Relaxed structures: InSbTe3

In InSbTe3, a fraction x of the Te atoms was replaced by Se. Every composition used one cell of 10 atoms with 6 of these sites, and the atoms and the lattice relaxed.

InSbTe3 (Cm), relaxed in rVV10 (our DFT code):
{"group": "Cm", "cell": {"a": 7.587, "b": 4.391, "c": 10.329, "beta": 104.45}, "sites": [["In", "2a", 0.4973, 0.5, 0.9904], ["Sb", "2a", 0.2973, 0.5, 0.3886], ["Te", "2a", 0.1115, 0.5, 0.837], ["Te", "2a", 0.1874, 0, 0.5588], ["Te", "2a", 0.393, 0, 0.185]]}

InSbTe3 (Cm), relaxed in BEEF-vdW (VASP) (doubtful: this method may have relaxed the cell to another structure than the given one):
{"group": "Cm", "cell": {"a": 7.79, "b": 4.302, "c": 10.663, "beta": 100.79}, "sites": [["In", "2a", 0.031, 0, 0.0086], ["Sb", "2a", 0.2112, 0, 0.6175], ["Te", "2a", 0.0648, 0.5, 0.8086], ["Te", "2a", 0.3183, 0.5, 0.4557], ["Te", "2a", 0.3881, 0, 0.1498]]}

InSbTe3 (Cm), relaxed in r2SCAN+D3(BJ) (our DFT code):
{"group": "Cm", "cell": {"a": 7.402, "b": 4.275, "c": 10.439, "beta": 103.68}, "sites": [["In", "2a", 0.001, 0, 0.003], ["Sb", "2a", 0.2059, 0, 0.6182], ["Te", "2a", 0.1052, 0.5, 0.8152], ["Te", "2a", 0.3177, 0.5, 0.4533], ["Te", "2a", 0.3836, 0, 0.1505]]}

InSbTe3 (Cm), relaxed in HSE06+D3(BJ) (our DFT code):
{"group": "Cm", "cell": {"a": 7.298, "b": 4.214, "c": 9.979, "beta": 104.12}, "sites": [["In", "2a", 0.4974, 0.5, 0.9927], ["Sb", "2a", 0.2961, 0.5, 0.3875], ["Te", "2a", 0.1122, 0.5, 0.8373], ["Te", "2a", 0.1864, 0, 0.5586], ["Te", "2a", 0.3946, 0, 0.1838]]}

In2Sb2Te5Se (Pm), relaxed in rVV10 (our DFT code):
{"group": "Pm", "cell": {"a": 7.483, "b": 4.34, "c": 10.254, "beta": 104.47}, "sites": [["In", "1a", 0.996, 0, 0.0214], ["In", "1b", 0.5117, 0.5, 0.0108], ["Sb", "1a", 0.2012, 0, 0.6149], ["Sb", "1b", 0.7034, 0.5, 0.605], ["Se", "1b", 0.8821, 0.5, 0.1526], ["Te", "1a", 0.391, 0, 0.1668], ["Te", "1a", 0.6121, 0, 0.8174], ["Te", "1a", 0.8153, 0, 0.434], ["Te", "1b", 0.1066, 0.5, 0.8185], ["Te", "1b", 0.3074, 0.5, 0.4388]]}

In2Sb2Te5Se (Pm), relaxed in BEEF-vdW (VASP):
{"group": "Pm", "cell": {"a": 7.434, "b": 4.345, "c": 10.787, "beta": 105.48}, "sites": [["In", "1a", 0.9913, 0, 0.0175], ["In", "1b", 0.5043, 0.5, 0.0025], ["Sb", "1a", 0.2006, 0, 0.6229], ["Sb", "1b", 0.7003, 0.5, 0.6138], ["Se", "1b", 0.8775, 0.5, 0.1371], ["Te", "1a", 0.3892, 0, 0.1511], ["Te", "1a", 0.6227, 0, 0.8155], ["Te", "1a", 0.815, 0, 0.4524], ["Te", "1b", 0.1168, 0.5, 0.8135], ["Te", "1b", 0.3091, 0.5, 0.4542]]}

In2Sb2Te5Se (Pm), relaxed in r2SCAN+D3(BJ) (our DFT code):
{"group": "Pm", "cell": {"a": 7.299, "b": 4.227, "c": 10.354, "beta": 103.8}, "sites": [["In", "1a", 0.9947, 0, 0.0131], ["In", "1b", 0.5095, 0.5, 0.006], ["Sb", "1a", 0.204, 0, 0.6204], ["Sb", "1b", 0.7062, 0.5, 0.6131], ["Se", "1b", 0.8778, 0.5, 0.1389], ["Te", "1a", 0.3865, 0, 0.1562], ["Te", "1a", 0.6101, 0, 0.8175], ["Te", "1a", 0.8194, 0, 0.4463], ["Te", "1b", 0.1062, 0.5, 0.819], ["Te", "1b", 0.3124, 0.5, 0.4499]]}

In2Sb2Te5Se (Pm), relaxed in HSE06+D3(BJ) (our DFT code):
{"group": "Pm", "cell": {"a": 7.197, "b": 4.167, "c": 9.93, "beta": 104.11}, "sites": [["In", "1a", 0.9967, 0, 0.0193], ["In", "1b", 0.5105, 0.5, 0.0084], ["Sb", "1a", 0.2025, 0, 0.6167], ["Sb", "1b", 0.7042, 0.5, 0.6061], ["Se", "1b", 0.8807, 0.5, 0.1508], ["Te", "1a", 0.3908, 0, 0.1665], ["Te", "1a", 0.6111, 0, 0.8176], ["Te", "1a", 0.8173, 0, 0.4346], ["Te", "1b", 0.1052, 0.5, 0.8208], ["Te", "1b", 0.3077, 0.5, 0.4395]]}

In2Sb2Te3Se3 (Pm), relaxed in rVV10 (our DFT code):
{"group": "Pm", "cell": {"a": 7.458, "b": 4.204, "c": 9.968, "beta": 101.26}, "sites": [["In", "1a", 0.0365, 0, 0.0364], ["In", "1b", 0.4995, 0.5, 0.9917], ["Sb", "1a", 0.2184, 0, 0.6131], ["Sb", "1b", 0.7098, 0.5, 0.6079], ["Se", "1a", 0.3951, 0, 0.1486], ["Se", "1a", 0.5707, 0, 0.8031], ["Se", "1a", 0.8243, 0, 0.4595], ["Te", "1b", 0.0843, 0.5, 0.8223], ["Te", "1b", 0.322, 0.5, 0.4282], ["Te", "1b", 0.8662, 0.5, 0.1695]]}

In2Sb2Te3Se3 (Pm), relaxed in BEEF-vdW (VASP):
{"group": "Pm", "cell": {"a": 7.489, "b": 4.177, "c": 10.394, "beta": 100.62}, "sites": [["In", "1a", 0.0357, 0, 0.0276], ["In", "1b", 0.4969, 0.5, 0.9856], ["Sb", "1a", 0.2251, 0, 0.6244], ["Sb", "1b", 0.7137, 0.5, 0.6132], ["Se", "1a", 0.3891, 0, 0.1334], ["Se", "1a", 0.5654, 0, 0.8023], ["Se", "1a", 0.8285, 0, 0.4739], ["Te", "1b", 0.0825, 0.5, 0.8201], ["Te", "1b", 0.3282, 0.5, 0.4468], ["Te", "1b", 0.8618, 0.5, 0.153]]}

In2Sb2Te3Se3 (Pm), relaxed in r2SCAN+D3(BJ) (our DFT code):
{"group": "Pm", "cell": {"a": 7.293, "b": 4.1, "c": 10.049, "beta": 101.1}, "sites": [["In", "1a", 0.0351, 0, 0.0303], ["In", "1b", 0.4961, 0.5, 0.9863], ["Sb", "1a", 0.2211, 0, 0.6203], ["Sb", "1b", 0.7107, 0.5, 0.6127], ["Se", "1a", 0.3929, 0, 0.1379], ["Se", "1a", 0.5711, 0, 0.8042], ["Se", "1a", 0.8259, 0, 0.4696], ["Te", "1b", 0.0866, 0.5, 0.8218], ["Te", "1b", 0.324, 0.5, 0.4391], ["Te", "1b", 0.8632, 0.5, 0.1581]]}

In2Sb2Te3Se3 (Pm), relaxed in HSE06+D3(BJ) (our DFT code):
{"group": "Pm", "cell": {"a": 7.162, "b": 4.058, "c": 9.674, "beta": 101.59}, "sites": [["In", "1a", 0.0325, 0, 0.0337], ["In", "1b", 0.4967, 0.5, 0.9898], ["Sb", "1a", 0.2198, 0, 0.6147], ["Sb", "1b", 0.7087, 0.5, 0.6096], ["Se", "1a", 0.3955, 0, 0.1473], ["Se", "1a", 0.5768, 0, 0.8052], ["Se", "1a", 0.8234, 0, 0.4611], ["Te", "1b", 0.0876, 0.5, 0.8222], ["Te", "1b", 0.3205, 0.5, 0.4281], ["Te", "1b", 0.8653, 0.5, 0.1688]]}

In2Sb2TeSe5 (Pm), relaxed in BEEF-vdW (VASP):
{"group": "Pm", "cell": {"a": 7.124, "b": 4.194, "c": 10.522, "beta": 105.21}, "sites": [["In", "1a", 0.9843, 0, 0.9998], ["In", "1b", 0.4936, 0.5, 0.9904], ["Sb", "1a", 0.2007, 0, 0.6263], ["Sb", "1b", 0.7006, 0.5, 0.6221], ["Se", "1a", 0.623, 0, 0.8111], ["Se", "1a", 0.822, 0, 0.4739], ["Se", "1b", 0.1227, 0.5, 0.8092], ["Se", "1b", 0.3222, 0.5, 0.4748], ["Se", "1b", 0.8726, 0.5, 0.1263], ["Te", "1a", 0.3852, 0, 0.1465]]}

In2Sb2TeSe5 (Pm), relaxed in r2SCAN+D3(BJ) (our DFT code):
{"group": "Pm", "cell": {"a": 7.008, "b": 4.064, "c": 9.907, "beta": 103.78}, "sites": [["In", "1a", 0.9924, 0, 0.0008], ["In", "1b", 0.5031, 0.5, 0.9949], ["Sb", "1a", 0.2043, 0, 0.6208], ["Sb", "1b", 0.7068, 0.5, 0.6167], ["Se", "1a", 0.6086, 0, 0.8138], ["Se", "1a", 0.8235, 0, 0.461], ["Se", "1b", 0.1057, 0.5, 0.8148], ["Se", "1b", 0.3187, 0.5, 0.4638], ["Se", "1b", 0.8767, 0.5, 0.1362], ["Te", "1a", 0.387, 0, 0.1578]]}

In2Sb2TeSe5 (Pm), relaxed in HSE06+D3(BJ) (our DFT code):
{"group": "Pm", "cell": {"a": 6.931, "b": 4.013, "c": 9.545, "beta": 104.06}, "sites": [["In", "1a", 0.9939, 0, 0.0057], ["In", "1b", 0.5049, 0.5, 0.9977], ["Sb", "1a", 0.2031, 0, 0.617], ["Sb", "1b", 0.7061, 0.5, 0.6115], ["Se", "1a", 0.6087, 0, 0.8135], ["Se", "1a", 0.8215, 0, 0.4511], ["Se", "1b", 0.1041, 0.5, 0.8156], ["Se", "1b", 0.3147, 0.5, 0.4548], ["Se", "1b", 0.8796, 0.5, 0.1468], ["Te", "1a", 0.3903, 0, 0.1667]]}

InSbSe3 (Cm), relaxed in rVV10 (our DFT code):
{"group": "Cm", "cell": {"a": 7.097, "b": 4.1, "c": 9.692, "beta": 104.18}, "sites": [["In", "2a", 0.4966, 0.5, 0.9892], ["Sb", "2a", 0.2969, 0.5, 0.3898], ["Se", "2a", 0.1146, 0.5, 0.8442], ["Se", "2a", 0.1851, 0, 0.555], ["Se", "2a", 0.3934, 0, 0.1817]]}

InSbSe3 (Cm), relaxed in BEEF-vdW (VASP):
{"group": "Cm", "cell": {"a": 7.077, "b": 4.082, "c": 10.344, "beta": 103.1}, "sites": [["In", "2a", 0.4996, 0.5, 0.9983], ["Sb", "2a", 0.2084, 0, 0.624], ["Se", "2a", 0.1045, 0.5, 0.8155], ["Se", "2a", 0.3239, 0.5, 0.4708], ["Se", "2a", 0.377, 0, 0.1316]]}

InSbSe3 (Cm), relaxed in r2SCAN+D3(BJ) (our DFT code):
{"group": "Cm", "cell": {"a": 6.928, "b": 4.0, "c": 9.752, "beta": 103.69}, "sites": [["In", "2a", 0.0017, 0, 0.0053], ["Sb", "2a", 0.2054, 0, 0.6161], ["Se", "2a", 0.1061, 0.5, 0.8181], ["Se", "2a", 0.3184, 0.5, 0.4551], ["Se", "2a", 0.3818, 0, 0.1456]]}

InSbSe3 (Cm), relaxed in HSE06+D3(BJ) (our DFT code):
{"group": "Cm", "cell": {"a": 6.851, "b": 3.956, "c": 9.433, "beta": 104.01}, "sites": [["In", "2a", 0.0029, 0, 0.0088], ["Sb", "2a", 0.204, 0, 0.6121], ["Se", "2a", 0.1062, 0.5, 0.8182], ["Se", "2a", 0.3156, 0.5, 0.4468], ["Se", "2a", 0.3847, 0, 0.1542]]}
